Relaxed crystal structures

LaHf4N6 (C2/m), relaxed in r2SCAN:
{"group": "C2/m", "cell": {"a": 5.663, "b": 10.139, "c": 5.614, "beta": 110.64}, "sites": [["La", "2a", 0, 0, 0], ["Hf", "4g", 0, 0.3398, 0], ["Hf", "4h", 0, 0.1707, 0.5], ["N", "4i", 0.2605, 0, 0.7431], ["N", "8j", 0.2587, 0.3048, 0.754]]}

Sc3Hf5N8 (R-3m), relaxed in r2SCAN:
{"group": "R-3m", "cell": {"a": 6.38, "c": 15.637}, "sites": [["Sc", "9d", 0.5, 0, 0.5], ["Hf", "3a", 0, 0, 0], ["Hf", "3b", 0, 0, 0.5], ["Hf", "9e", 0.5, 0, 0], ["N", "6c", 0, 0, 0.2516], ["N", "18h", 0.166, 0.834, 0.584]]}

HfTi2N (C2221), relaxed in r2SCAN:
{"group": "C222_1", "cell": {"a": 5.03, "b": 9.647, "c": 4.934}, "sites": [["Hf", "4a", 0.3013, 0, 0], ["Ti", "8c", 0.8091, 0.1862, 0.0246], ["N", "4b", 0, 0.3406, 0.25]]}
